Relaxed structures from a DFT study of these cases:
- dimethylbis(methylcyclopentadienyl)hafnium adsorbed on a full inhibitor layer of (dimethylamino)trimethylsilane (bound by SiMe3(NMe2) + H* → SiC3H9* + C2H7N; 2.8 per nm²) on amorphous SiO2 with 4.1 OH per nm²
- the reaction O-H* + Hf(MeCp)2Me2 → O-Hf(MeCp)2Me* + CH4 (Hf(MeCp)2Me2 = dimethylbis(methylcyclopentadienyl)hafnium) at a full inhibitor layer of (dimethylamino)trimethylsilane (bound by SiMe3(NMe2) + H* → SiC3H9* + C2H7N; 2.8 per nm²) on amorphous SiO2 with 4.1 OH per nm²
- the reaction O-[C3H9Si]* + Hf(MeCp)2Me2 → O-Hf(MeCp)2Me* + [C3H9Si]Me (Hf(MeCp)2Me2 = dimethylbis(methylcyclopentadienyl)hafnium) at a full inhibitor layer of (dimethylamino)trimethylsilane (bound by SiMe3(NMe2) + H* → SiC3H9* + C2H7N; 2.8 per nm²) on amorphous SiO2 with 4.1 OH per nm²
- dimethylbis(methylcyclopentadienyl)hafnium adsorbed on a full inhibitor layer of (dimethylamino)trimethylsilane (bound by SiMe3(NMe2) + H* → SiC3H9* + C2H7N; 2.8 per nm²), less one molecule per cell, on amorphous SiO2 with 4.1 OH per nm²
- the reaction O-H* + Hf(MeCp)2Me2 → O-Hf(MeCp)2Me* + CH4 (Hf(MeCp)2Me2 = dimethylbis(methylcyclopentadienyl)hafnium) at a full inhibitor layer of (dimethylamino)trimethylsilane (bound by SiMe3(NMe2) + H* → SiC3H9* + C2H7N; 2.8 per nm²), less one molecule per cell, on amorphous SiO2 with 4.1 OH per nm²
- the reaction O-[C3H9Si]* + Hf(MeCp)2Me2 → O-Hf(MeCp)2Me* + [C3H9Si]Me (Hf(MeCp)2Me2 = dimethylbis(methylcyclopentadienyl)hafnium) at a full inhibitor layer of (dimethylamino)trimethylsilane (bound by SiMe3(NMe2) + H* → SiC3H9* + C2H7N; 2.8 per nm²), less one molecule per cell, on amorphous SiO2 with 4.1 OH per nm²

They can include metastable forms and reference structures, such as a clean host or a free molecule. Learned potentials proposed many of the starting structures, and made any amorphous part.

A slab (C26H64HfO60Si33), relaxed in r2SCAN+rVV10 with the first 34 atoms held:
184
Lattice="12.0481 0 0 -0.1842 12.0409 0 0 0 32.5" pbc="T T F"
H 6.495 8.504 6
H 1.397 2.37 6.221
H 5.891 4.253 6.189
H 11.44 11.547 6.236
O 0.269 11.591 6.618
O 0.771 2.226 6.933
O 8.161 3.645 7.092
H 10.633 4.226 7.212
Si 6.606 3.958 7.436
Si 6.571 8.685 7.449
Si 0.771 0.764 7.654
O 7.192 10.182 7.744
H 2.94 4.14 7.884
Si 9.444 3.98 8.027
O 5.941 2.668 8.148
O 7.549 7.546 8.092
O 5.076 8.57 8.086
O 2.237 0.405 8.21
O 6.488 5.182 8.481
O 9.145 0.083 8.704
O 11.695 0.874 8.784
O 9.067 5.368 8.81
O 3.884 10.753 8.875
O 9.703 2.679 8.951
Si 7.654 6.183 8.968
Si 7.948 10.878 9.001
Si 3.326 0.06 9.347
Si 10.2 1.178 9.301
Si 4.285 9.267 9.312
O 8.806 9.659 9.647
O 2.968 8.441 9.835
O 6.863 11.426 10.101
O 5.329 9.28 10.562
O 2.308 11.819 10.685
Si 3.005 4.299 9.329
O 3.016 5.895 9.457
O 4.471 1.163 9.663
Si 5.356 2.519 9.658
O 4.37 3.743 9.989
O 1.792 3.605 10.152
O 7.301 6.458 10.516
Si 2.852 7.019 10.574
O 6.54 2.646 10.764
O 10.332 1.099 10.909
Si 9.211 9.492 11.215
O 1.411 6.777 11.282
O 10.681 10.051 11.509
O 11.745 3.255 11.581
O 4.143 7.028 11.574
Si 1.313 3.317 11.677
O 9.022 7.973 11.707
Si 7.109 11.48 11.717
O 9.044 3.181 11.766
Si 10.45 2.36 11.937
Si 7.692 7.078 11.943
Si 4.982 8.392 11.912
Si 7.596 2.467 11.976
Si 1.998 0.3 12.125
O 7.891 0.883 12.072
O 8.196 10.373 12.098
O 1.997 1.932 12.214
O 0.302 11.871 12.37
O 6.421 7.953 12.527
O 1.729 4.574 12.646
Si 1.183 6.113 12.754
Si 11.391 10.664 12.827
O 5.902 11.219 12.768
O 4.006 9.233 12.881
O 8.02 5.952 13.038
O 2.742 11.593 13.225
O 10.683 1.856 13.443
O 11.73 6.089 13.37
O 0.234 9.419 13.358
O 7.055 2.872 13.451
O 1.938 7.209 13.704
Si 3.355 10.271 13.939
O 10.347 11.313 13.909
Si 1.135 8.495 14.34
Si 5.914 11.322 14.41
Si 10.195 0.765 14.533
Si 8.349 6.126 14.629
H 6.636 7.53 14.742
O 6.069 0.842 14.806
O 8.636 1.122 14.82
Si 7.245 1.943 14.785
H 4.15 3.143 14.83
H 4.925 4.734 14.823
O 9.723 6.984 14.777
Si 11.263 6.531 14.888
O 2.287 9.489 14.878
O 4.504 10.749 14.944
H 1.894 0.701 15.017
O 7.094 10.502 15.13
O 7.095 6.908 15.316
O 8.675 4.758 15.383
O 0.093 7.832 15.378
C 4.448 3.985 15.462
H 1.507 2.287 15.672
H 7.998 4.151 15.733
O 10.932 0.933 15.942
C 1.689 1.243 15.941
H 3.535 4.427 15.871
O 11.557 5.356 15.934
H 11.787 10.26 15.973
O 7.009 2.873 16.089
H 9.648 9.43 16.256
H 2.595 1.196 16.548
Si 0.227 0.511 16.825
Si 5.594 3.444 16.822
Si 7.348 10.212 16.766
H 8.648 8.125 16.887
C 0.109 10.7 16.899
H 5.766 8.323 16.989
C 8.873 9.186 16.984
H 1.124 10.345 17.069
H 4.935 9.869 17.214
H 4.697 1.174 17.289
H 8.686 0.285 17.391
H 1.569 3.656 17.444
H 6.504 5.695 17.354
C 5.852 9.32 17.429
H 6.938 0.481 17.507
H 10.231 3.165 17.514
Si 11.654 5.199 17.585
H 2.052 5.337 17.688
H 11.53 10.318 17.707
C 7.574 11.824 17.674
C 4.861 2.089 17.862
C 6.135 4.837 17.919
C 1.32 4.576 17.975
H 9.327 4.598 17.991
H 9.279 9.366 17.983
C 10.276 4.072 18.121
H 10.505 7.336 18.132
H 0.204 7.552 18.127
H 3.895 2.41 18.264
H 2.933 9.381 18.317
C 11.451 6.863 18.405
H 5.297 5.171 18.537
H 5.928 9.207 18.514
C 0.074 1.144 18.564
H 6.923 4.498 18.596
H 5.505 1.851 18.712
H 0.134 2.226 18.654
H 7.616 11.617 18.748
H 11.183 0.814 19.016
H 1.446 4.392 19.046
H 4.199 7.294 18.95
H 0.894 0.708 19.145
H 4.532 11.377 19.138
H 10.366 3.784 19.171
C 2.759 10.032 19.161
H 11.456 6.743 19.493
C 3.591 11.091 19.581
H 6.809 7.556 19.712
C 4.064 7.208 20.019
H 0.819 9.288 19.981
C 1.653 9.972 20.05
H 1.852 7.018 20.235
H 6.416 10.003 20.643
H 6.931 6.119 20.716
C 2.826 7.057 20.698
C 6.575 7.152 20.698
C 2.999 11.679 20.724
C 5.11 7.187 20.977
C 1.786 11.008 21.007
H 3.595 0.454 21.3
Hf 3.686 9.3 21.332
H 7.143 7.712 21.442
C 5.761 10.136 21.51
H 0.276 0.096 21.624
H 5.719 11.212 21.713
C 0.778 11.391 22.036
C 3.1 6.977 22.079
C 4.501 7.073 22.249
H 6.263 9.66 22.361
H 0.183 10.534 22.353
H 2.373 6.891 22.871
H 1.247 11.823 22.92
H 5.025 7.067 23.193
C 3.103 9.724 23.451
H 2.073 9.467 23.719
H 3.232 10.79 23.669
H 3.755 9.166 24.132

A slab (C26H64HfO60Si33), relaxed in r2SCAN+rVV10 with the first 34 atoms held:
184
Lattice="12.0481 0 0 -0.1842 12.0409 0 0 0 32.5" pbc="T T F"
H 6.495 8.504 6
H 1.397 2.37 6.221
H 5.891 4.253 6.189
H 11.44 11.547 6.236
O 0.269 11.591 6.618
O 0.771 2.226 6.933
O 8.161 3.645 7.092
H 10.633 4.226 7.212
Si 6.606 3.958 7.436
Si 6.571 8.685 7.449
Si 0.771 0.764 7.654
O 7.192 10.182 7.744
H 2.94 4.14 7.884
Si 9.444 3.98 8.027
O 5.941 2.668 8.148
O 7.549 7.546 8.092
O 5.076 8.57 8.086
O 2.237 0.405 8.21
O 6.488 5.182 8.481
O 9.145 0.083 8.704
O 11.695 0.874 8.784
O 9.067 5.368 8.81
O 3.884 10.753 8.875
O 9.703 2.679 8.951
Si 7.654 6.183 8.968
Si 7.948 10.878 9.001
Si 3.326 0.06 9.347
Si 10.2 1.178 9.301
Si 4.285 9.267 9.312
O 8.806 9.659 9.647
O 2.968 8.441 9.835
O 6.863 11.426 10.101
O 5.329 9.28 10.562
O 2.308 11.819 10.685
Si 3.009 4.3 9.327
O 3.032 5.896 9.451
O 4.472 1.161 9.662
Si 5.356 2.517 9.657
O 4.37 3.739 9.991
O 1.791 3.611 10.146
O 7.298 6.455 10.516
Si 2.857 7.018 10.569
O 6.543 2.643 10.761
O 10.332 1.099 10.91
Si 9.206 9.492 11.217
O 1.411 6.766 11.263
O 10.674 10.051 11.523
O 11.743 3.254 11.572
O 4.141 7.031 11.578
Si 1.311 3.315 11.668
O 9.018 7.971 11.704
Si 7.104 11.483 11.72
O 9.043 3.183 11.761
Si 10.449 2.363 11.933
Si 7.685 7.08 11.941
Si 4.98 8.396 11.913
Si 7.596 2.469 11.974
Si 1.997 0.292 12.126
O 7.891 0.884 12.079
O 8.188 10.371 12.099
O 1.992 1.927 12.199
O 0.302 11.862 12.377
O 6.421 7.964 12.522
O 1.726 4.57 12.641
Si 1.18 6.11 12.737
Si 11.38 10.665 12.842
O 5.896 11.23 12.773
O 4.008 9.243 12.879
O 8.001 5.96 13.045
O 2.738 11.595 13.235
O 11.725 6.092 13.345
O 10.68 1.868 13.445
O 7.056 2.887 13.445
O 0.207 9.417 13.392
O 1.935 7.206 13.684
Si 3.357 10.272 13.944
O 10.335 11.333 13.914
Si 1.135 8.481 14.341
Si 5.904 11.343 14.417
Si 10.186 0.785 14.539
H 1.487 1.268 14.627
Si 8.332 6.174 14.63
H 4.142 3.278 14.712
O 9.721 7.013 14.745
O 6.056 0.867 14.799
O 8.634 1.165 14.842
Si 7.229 1.97 14.788
H 4.969 4.841 14.753
H 6.681 7.662 14.76
Si 11.249 6.522 14.861
O 2.291 9.473 14.868
O 4.502 10.754 14.954
O 7.093 10.547 15.139
O 7.111 7.001 15.314
C 4.45 4.099 15.366
O 8.628 4.818 15.416
O 0.11 7.792 15.386
C 1.641 1.49 15.682
H 7.942 4.203 15.731
H 1.571 2.576 15.78
H 3.542 4.569 15.755
O 10.941 0.937 15.947
H 2.658 1.186 15.938
O 11.472 5.311 15.883
H -0.025 10.324 15.982
O 6.962 2.913 16.079
H 9.818 10.084 16.262
H 9.096 8.495 16.469
Si 0.34 0.646 16.707
Si 5.532 3.512 16.76
Si 7.433 10.303 16.769
C 0.374 10.848 16.85
C 9.1 9.513 16.853
H 5.974 8.304 17.02
H 1.42 10.563 16.965
H 4.572 1.253 17.171
H 6.55 5.702 17.327
H 8.519 0.519 17.359
H 10.3 2.936 17.361
H 1.583 3.972 17.518
Si 11.432 5.154 17.536
C 6.092 9.262 17.526
H 5.125 9.771 17.523
H 6.769 0.463 17.597
H 11.868 10.482 17.718
C 7.506 11.928 17.684
C 4.71 2.166 17.753
H 1.753 5.709 17.761
H 9.211 4.222 17.868
C 6.051 4.901 17.876
H 11.367 7.617 17.89
H 9.452 9.493 17.888
C 10.218 3.821 17.993
C 1.155 4.834 18.034
H 3.724 2.51 18.08
H 9.792 6.891 18.219
C 10.87 6.748 18.325
C 0.323 1.298 18.449
H 5.173 5.338 18.361
H 1.49 8.381 18.369
H 0.297 2.381 18.526
H 5.288 1.921 18.647
H 6.342 9.048 18.57
H 6.721 4.543 18.662
H 7.655 11.71 18.747
H 1.244 0.958 18.935
H 11.527 0.893 19.013
H 10.333 3.515 19.036
C 2.322 8.597 19.023
H 1.265 4.675 19.11
H 2.334 10.828 19.104
H 11.1 6.728 19.394
C 2.767 9.888 19.411
H 3.096 6.58 19.553
C 3.179 7.652 19.63
H 11.434 9.3 19.661
H 5.458 11.177 20.046
C 3.894 9.746 20.253
C 4.134 8.357 20.394
C 11.676 9.476 20.697
H 0.533 11.518 20.682
C 4.73 10.855 20.797
H 4.914 7.917 20.997
H 4.125 11.726 21.058
H 1.054 6.023 21.199
C 0.244 10.637 21.235
Hf 1.873 8.764 21.463
H 10.996 7.605 21.692
H 5.28 10.544 21.685
C 11.432 8.588 21.766
C 1.626 6.584 21.947
H 2.605 6.098 22.027
C 0.366 10.477 22.636
H 1.111 6.455 22.905
C 11.901 9.197 22.952
H 1.769 0.128 23.149
H 4.047 8.681 23.255
C 3.121 9.265 23.257
H 3.41 10.318 23.339
C 0.845 11.508 23.601
H 0.193 0.088 23.933
H 11.889 8.755 23.938
H 2.577 9.016 24.175
H 1.291 11.054 24.486

A slab (C26H64HfO60Si33), relaxed in r2SCAN+rVV10 with the first 34 atoms held:
184
Lattice="12.0481 0 0 -0.1842 12.0409 0 0 0 32.5" pbc="T T F"
H 6.495 8.504 6
H 1.397 2.37 6.221
H 5.891 4.253 6.189
H 11.44 11.547 6.236
O 0.269 11.591 6.618
O 0.771 2.226 6.933
O 8.161 3.645 7.092
H 10.633 4.226 7.212
Si 6.606 3.958 7.436
Si 6.571 8.685 7.449
Si 0.771 0.764 7.654
O 7.192 10.182 7.744
H 2.94 4.14 7.884
Si 9.444 3.98 8.027
O 5.941 2.668 8.148
O 7.549 7.546 8.092
O 5.076 8.57 8.086
O 2.237 0.405 8.21
O 6.488 5.182 8.481
O 9.145 0.083 8.704
O 11.695 0.874 8.784
O 9.067 5.368 8.81
O 3.884 10.753 8.875
O 9.703 2.679 8.951
Si 7.654 6.183 8.968
Si 7.948 10.878 9.001
Si 3.326 0.06 9.347
Si 10.2 1.178 9.301
Si 4.285 9.267 9.312
O 8.806 9.659 9.647
O 2.968 8.441 9.835
O 6.863 11.426 10.101
O 5.329 9.28 10.562
O 2.308 11.819 10.685
Si 3.005 4.299 9.33
O 3.013 5.895 9.46
O 4.471 1.163 9.663
Si 5.356 2.519 9.658
O 4.371 3.744 9.99
O 1.791 3.602 10.15
O 7.302 6.459 10.515
Si 2.851 7.02 10.576
O 6.543 2.646 10.76
O 10.333 1.099 10.909
Si 9.211 9.492 11.214
O 1.409 6.781 11.285
O 10.681 10.053 11.507
O 11.744 3.256 11.578
O 4.142 7.029 11.576
Si 1.312 3.317 11.676
O 9.025 7.973 11.707
Si 7.109 11.48 11.717
O 9.043 3.18 11.768
Si 10.451 2.36 11.936
Si 7.694 7.078 11.943
Si 4.983 8.391 11.913
Si 7.595 2.466 11.974
Si 1.998 0.3 12.125
O 7.892 0.882 12.069
O 8.196 10.372 12.097
O 1.996 1.932 12.214
O 0.303 11.87 12.37
O 6.422 7.951 12.527
O 1.731 4.575 12.644
Si 1.183 6.113 12.756
Si 11.391 10.664 12.826
O 5.903 11.219 12.769
O 4.006 9.234 12.881
O 8.026 5.948 13.032
O 2.743 11.595 13.226
O 10.687 1.854 13.442
O 7.045 2.868 13.446
O 11.732 6.088 13.373
O 0.237 9.418 13.352
O 1.938 7.206 13.711
Si 3.356 10.272 13.94
O 10.346 11.311 13.907
Si 1.135 8.496 14.34
Si 5.915 11.32 14.412
Si 10.195 0.764 14.53
Si 8.359 6.101 14.624
O 6.07 0.839 14.81
O 8.634 1.122 14.81
Si 7.242 1.943 14.782
H 4.153 3.185 14.846
H 4.94 4.769 14.849
O 9.724 6.971 14.783
H 6.627 7.482 14.759
Si 11.267 6.529 14.892
O 2.284 9.493 14.878
O 4.505 10.747 14.945
H 1.935 0.675 15.074
O 7.094 10.495 15.128
O 7.099 6.861 15.325
O 8.699 4.722 15.351
O 0.089 7.837 15.377
C 4.459 4.02 15.483
H 1.505 2.273 15.673
H 8.02 4.129 15.725
O 10.929 0.934 15.939
H 3.551 4.464 15.898
O 11.578 5.359 15.94
C 1.69 1.238 15.976
H 11.778 10.257 15.989
O 7.012 2.876 16.085
H 9.647 9.407 16.26
H 2.575 1.22 16.615
Si 0.212 0.511 16.839
Si 5.608 3.453 16.832
Si 7.347 10.2 16.764
H 8.639 8.108 16.89
C 0.094 10.7 16.915
H 5.774 8.306 17.002
C 8.867 9.168 16.984
H 1.11 10.347 17.09
H 4.93 9.848 17.201
H 4.683 1.189 17.268
H 8.692 0.271 17.388
H 6.54 5.689 17.394
C 5.85 9.309 17.428
H 6.944 0.473 17.495
H 10.209 3.207 17.54
H 1.563 3.633 17.454
Si 11.674 5.212 17.591
H 2.075 5.304 17.711
H 11.514 10.317 17.722
C 7.576 11.813 17.669
C 4.868 2.09 17.857
C 6.171 4.823 17.947
C 1.327 4.555 17.987
H 9.335 4.663 18.001
H 9.27 9.35 17.985
C 10.273 4.119 18.137
H 10.586 7.389 18.118
H 0.291 7.548 18.125
H 3.913 2.417 18.279
H 2.908 9.304 18.322
C 11.513 6.886 18.4
H 5.921 9.21 18.514
C 0.027 1.151 18.573
H 6.967 4.464 18.606
H 5.345 5.151 18.584
H 5.523 1.828 18.691
H 0.119 2.232 18.663
H 7.613 11.613 18.745
H 11.112 0.855 18.996
H 4.24 7.254 18.974
H 1.441 4.363 19.058
H 4.459 11.374 19.054
H 0.81 0.69 19.186
H 10.356 3.84 19.19
C 2.732 9.967 19.155
H 11.507 6.772 19.489
C 3.541 11.064 19.531
H 6.847 7.571 19.704
C 4.116 7.176 20.044
H 0.843 9.179 20.046
C 1.65 9.895 20.07
H 1.91 6.94 20.282
H 6.382 10.041 20.629
H 7.015 6.161 20.739
C 2.887 7.007 20.736
C 6.633 7.185 20.701
C 2.968 11.68 20.67
C 5.169 7.189 20.993
C 1.803 10.949 21.001
H 4.689 1.073 21.096
H 3.059 1.736 21.07
Hf 3.685 9.277 21.323
C 3.653 0.864 21.36
H 7.194 7.775 21.426
C 5.736 10.158 21.506
H 5.687 11.229 21.723
H 1.148 11.16 21.833
C 3.175 6.948 22.116
C 4.574 7.078 22.272
H 6.256 9.68 22.345
H 3.589 0.775 22.446
H 2.456 6.854 22.915
H 5.107 7.096 23.212
C 3.053 9.707 23.428
H 3.111 10.779 23.647
H 2.029 9.394 23.662
H 3.711 9.191 24.135

A slab (C12H44O60Si33), relaxed in r2SCAN+rVV10 with the first 34 atoms held:
149
Lattice="12.0481 0 0 -0.1842 12.0409 0 0 0 27.5" pbc="T T F"
H 6.495 8.504 6
H 1.397 2.37 6.221
H 5.891 4.253 6.189
H 11.44 11.547 6.235
O 0.269 11.591 6.618
O 0.771 2.226 6.933
O 8.161 3.645 7.092
H 10.633 4.226 7.212
Si 6.606 3.958 7.436
Si 6.571 8.685 7.449
Si 0.771 0.764 7.654
O 7.192 10.182 7.743
H 2.94 4.14 7.884
Si 9.444 3.98 8.027
O 5.941 2.668 8.148
O 7.549 7.546 8.092
O 5.076 8.57 8.086
O 2.237 0.405 8.21
O 6.488 5.182 8.481
O 9.145 0.083 8.704
O 11.695 0.874 8.784
O 9.067 5.368 8.81
O 3.884 10.753 8.875
O 9.703 2.679 8.951
Si 7.654 6.183 8.968
Si 7.948 10.878 9
Si 3.326 0.06 9.347
Si 10.2 1.178 9.301
Si 4.285 9.267 9.312
O 8.806 9.659 9.647
O 2.968 8.441 9.835
O 6.863 11.426 10.101
O 5.329 9.28 10.562
O 2.308 11.819 10.685
Si 3.003 4.305 9.333
O 2.992 5.899 9.485
O 4.469 1.166 9.664
Si 5.356 2.521 9.659
O 4.373 3.75 9.986
O 1.795 3.604 10.156
O 7.307 6.456 10.519
Si 2.839 7.03 10.598
O 6.542 2.647 10.765
O 10.345 1.102 10.906
Si 9.223 9.487 11.204
O 1.408 6.789 11.337
O 10.709 10.028 11.445
O 11.753 3.271 11.59
O 4.135 7.042 11.592
Si 1.321 3.328 11.684
O 9.03 7.973 11.705
Si 7.124 11.48 11.715
O 9.056 3.184 11.751
Si 10.462 2.365 11.93
Si 7.698 7.08 11.946
Si 4.985 8.402 11.918
Si 7.611 2.468 11.966
Si 2.008 0.312 12.126
O 7.908 0.884 12.063
O 8.216 10.374 12.088
O 2.004 1.943 12.219
O 0.312 11.878 12.351
O 6.424 7.953 12.527
O 1.751 4.577 12.659
Si 1.207 6.112 12.814
Si 11.412 10.647 12.762
O 5.922 11.223 12.772
O 4.013 9.264 12.876
O 8.045 5.962 13.044
O 2.756 11.64 13.246
O 0.286 9.418 13.277
O 10.695 1.842 13.43
O 7.093 2.873 13.448
O 11.787 6.045 13.51
O 1.963 7.222 13.751
O 10.312 11.268 13.796
Si 3.377 10.308 13.939
Si 1.16 8.539 14.32
Si 5.936 11.334 14.416
Si 10.213 0.701 14.47
Si 8.401 6.122 14.63
H 4.313 3.369 14.658
H 5.198 4.897 14.709
O 6.098 0.857 14.8
O 8.675 1.105 14.82
Si 7.288 1.942 14.78
O 9.749 7.019 14.785
H 6.663 7.496 14.798
O 2.296 9.537 14.867
Si 11.291 6.606 14.981
O 4.527 10.763 14.953
O 7.116 10.518 15.128
C 4.633 4.183 15.313
O 7.148 6.871 15.347
O 8.775 4.746 15.353
O 0.092 7.957 15.377
H 8.109 4.135 15.716
H 3.734 4.691 15.671
O 11.029 0.723 15.829
H 1.77 2.083 15.825
O 7.067 2.884 16.08
O 11.563 5.579 16.187
H 0.496 3.193 16.336
H 9.898 10.285 16.309
H 9.281 8.641 16.429
H 1.616 11.301 16.365
C 1.104 2.343 16.654
Si 5.652 3.547 16.733
C 9.2 9.642 16.85
Si 7.476 10.299 16.755
Si 0.046 0.87 17.072
H 4.403 1.414 17.071
H 6.218 8.169 17.07
H 2.245 6.71 17.195
H 0.308 10.479 17.216
C 0.916 11.388 17.196
H 8.324 0.594 17.345
H 2.286 4.957 17.413
H 6.779 5.661 17.385
H 5.206 9.584 17.411
H 6.585 0.347 17.548
H 1.731 2.658 17.489
C 6.21 9.164 17.514
C 4.731 2.248 17.695
C 7.379 11.922 17.664
Si -0.002 5.836 17.766
C 1.861 5.884 17.801
C 6.214 4.88 17.895
H 11.651 8.298 17.87
H 9.521 9.603 17.894
H 3.843 2.709 18.136
H 1.505 11.41 18.118
H 5.346 5.354 18.361
C 11.35 7.422 18.443
H 5.334 1.857 18.516
H 10.259 7.389 18.469
C 11.075 0.998 18.626
H 10.303 1.765 18.562
H 10.3 4.318 18.589
H 6.415 9.052 18.583
H 11.866 3.511 18.651
H 6.834 4.461 18.692
H 7.525 11.734 18.733
H 10.578 0.037 18.789
C 11.361 4.46 18.808
H 2.228 6.023 18.821
H 11.688 1.206 19.505
H 11.699 7.551 19.472
H 11.451 4.717 19.866

A slab (C26H64HfO60Si33), relaxed in r2SCAN+rVV10 with the first 34 atoms held:
184
Lattice="12.0481 0 0 -0.1842 12.0409 0 0 0 32.5" pbc="T T F"
H 6.495 8.504 6
H 1.397 2.37 6.221
H 5.891 4.253 6.189
H 11.44 11.547 6.236
O 0.269 11.591 6.618
O 0.771 2.226 6.933
O 8.161 3.645 7.092
H 10.633 4.226 7.212
Si 6.606 3.958 7.436
Si 6.571 8.685 7.449
Si 0.771 0.764 7.654
O 7.192 10.182 7.744
H 2.94 4.14 7.884
Si 9.444 3.98 8.027
O 5.941 2.668 8.148
O 7.549 7.546 8.092
O 5.076 8.57 8.086
O 2.237 0.405 8.21
O 6.488 5.182 8.481
O 9.145 0.083 8.704
O 11.695 0.874 8.784
O 9.067 5.368 8.81
O 3.884 10.753 8.875
O 9.703 2.679 8.951
Si 7.654 6.183 8.968
Si 7.948 10.878 9.001
Si 3.326 0.06 9.347
Si 10.2 1.178 9.301
Si 4.285 9.267 9.312
O 8.806 9.659 9.647
O 2.968 8.441 9.835
O 6.863 11.426 10.101
O 5.329 9.28 10.562
O 2.308 11.819 10.685
Si 3.011 4.326 9.325
O 3 5.917 9.485
Si 5.343 2.522 9.644
O 4.461 1.169 9.66
O 4.37 3.754 9.987
O 1.786 3.645 10.131
O 7.409 6.393 10.58
Si 2.815 7.038 10.606
O 6.562 2.632 10.7
O 10.359 1.112 10.907
Si 9.214 9.488 11.214
O 1.365 6.79 11.321
O 10.677 10.095 11.458
O 9.078 3.217 11.645
O 11.758 3.315 11.556
O 4.1 7.051 11.613
Si 1.324 3.371 11.657
Si 7.133 11.496 11.702
O 9.043 7.982 11.76
Si 10.474 2.406 11.892
Si 7.645 2.489 11.879
Si 4.975 8.405 11.915
Si 7.714 7.067 12.035
Si 2 0.351 12.107
O 7.922 0.903 12.056
O 8.202 10.376 12.096
O 2.007 1.982 12.166
O 0.282 11.985 12.339
O 6.419 7.968 12.474
O 1.738 4.618 12.647
O 5.907 11.218 12.713
Si 1.177 6.151 12.824
Si 11.366 10.769 12.76
O 4.011 9.294 12.854
O 2.745 11.671 13.221
O 7.132 2.998 13.313
O 8.009 6.146 13.348
O 0.279 9.566 13.267
O 10.667 1.953 13.422
H 4.533 2.725 13.358
O 11.821 6.027 13.651
O 1.916 7.324 13.691
O 10.259 11.406 13.787
Si 3.397 10.349 13.911
H 5.812 5.376 14.063
H 3.131 3.36 14.188
C 4.039 2.773 14.329
Si 1.142 8.65 14.276
Si 5.948 11.411 14.341
H 4.121 5.639 14.419
Si 10.156 0.84 14.482
O 6.116 0.936 14.604
H 3.752 1.765 14.623
H 7.564 8.823 14.583
Si 7.212 2.107 14.677
H 1.074 2.516 14.723
O 2.321 9.582 14.84
O 8.643 1.341 14.852
C 5.086 5.415 14.88
Si 8.227 6.638 14.93
O 4.558 10.827 14.907
Si 11.405 6.651 15.13
O 9.829 6.821 15.101
O 7.477 8.049 15.148
O 7.182 10.718 15.099
O 0.054 8.118 15.333
H 9.789 3.873 15.442
H 1.588 11.772 15.439
H 5.352 6.239 15.538
Si 5.037 3.695 15.597
C 0.964 2.757 15.784
O 6.614 3.098 15.8
O 10.978 0.833 15.853
H 0.298 3.613 15.869
H 2.884 5.964 16.049
H 1.945 3.051 16.151
O 7.74 5.738 16.174
H 2.636 7.687 16.331
O 11.922 5.846 16.433
C 9.706 3.685 16.513
H 9.846 10.769 16.512
C 1.342 11.906 16.491
H 9.346 9.081 16.572
Si 0.321 1.252 16.654
H 8.677 3.42 16.735
H 10.336 2.856 16.798
C 2.602 6.703 16.796
Si 7.421 10.643 16.775
H 0.947 10.958 16.865
H 2.46 0.071 17.02
H 10.034 4.577 17.039
C 9.172 10.065 17.003
H 6.021 8.607 17.053
H 5.092 10.096 17.22
H 6.453 0.734 17.348
H 8.207 0.969 17.285
H 3.936 2.355 17.306
C 4.237 3.406 17.258
H 3.348 4.019 17.4
C 6.038 9.611 17.472
C 7.419 0.271 17.563
Si 0.987 6.327 17.609
H 3.372 6.702 17.569
H 5.049 5.764 17.693
H 10.03 7.313 17.676
H 0.057 8.623 17.912
H 6.925 2.96 18.079
H 4.892 3.592 18.105
H 9.448 10.043 18.06
Hf 7.683 5.453 18.157
H 1.268 3.941 18.287
C 11.975 1.482 18.46
C 5.641 6.165 18.515
H 5.517 7.247 18.509
H 7.473 0.154 18.65
C 9.506 6.993 18.56
C 0.501 7.862 18.556
H 6.085 9.553 18.563
H 11.502 2.432 18.704
H 11.316 0.678 18.801
H 9.437 2.447 18.836
C 1.216 4.904 18.794
H 7.907 8.518 18.763
H 0.85 1.418 19.043
C 7.367 3.317 19.013
H 1.428 8.282 18.961
H 10.54 5.099 19.137
C 8.387 7.631 19.137
H 2.165 5.049 19.32
C 9.776 5.835 19.328
H 5.219 5.788 19.45
H 11.872 7.676 19.388
C 8.611 2.721 19.471
H 0.44 4.843 19.557
C 6.538 3.403 20.206
H 5.51 3.734 20.237
C 7.973 6.892 20.272
C 8.829 5.776 20.375
H 6.101 7.837 20.739
C 8.559 2.531 20.832
H 10.509 1.685 21.113
H 8.74 4.981 21.099
C 6.884 7.253 21.223
C 7.267 2.958 21.283
C 9.65 2.001 21.706
H 6.431 6.36 21.657
H 7.287 7.855 22.043
H 9.31 1.142 22.292
H 6.928 2.935 22.311
H 10 2.75 22.422
